Relaxed structures from a DFT study of gaseous CFClBr2; name: dibromochlorofluoromethane

They can include metastable forms and fragments. An ion may have rearranged or come apart. Learned potentials proposed many of the starting structures.

The neutral form of CFClBr2 (2 Br, 1 C, 1 Cl and 1 F atoms, singlet), relaxed in ωB97X-D3(BJ):
5
pbc="F F F"
C -0.041 -0.05 -0.068
F -1.029 -0.685 -0.716
Cl 1.43 -0.194 -1.007
Br -0.537 1.799 0.132
Br 0.177 -0.87 1.659

The cation of CFClBr2 (2 Br, 1 C, 1 Cl and 1 F atoms, charge +1, doublet), relaxed in ωB97X-D3(BJ):
5
pbc="F F F"
C -0.017 -0.121 -0.201
F -1.034 -0.716 -0.764
Cl 1.424 -0.251 -1.082
Br -0.493 1.697 0.354
Br 0.12 -0.608 1.693

The anion of CFClBr2 (2 Br, 1 C, 1 Cl and 1 F atoms, charge -1, doublet), relaxed in ωB97X-D3(BJ):
5
pbc="F F F"
C -0.044 0.037 -0.168
F -1.056 -0.593 -0.787
Cl 1.403 -0.111 -1.177
Br -0.536 1.92 0.045
Br 0.233 -1.253 2.087
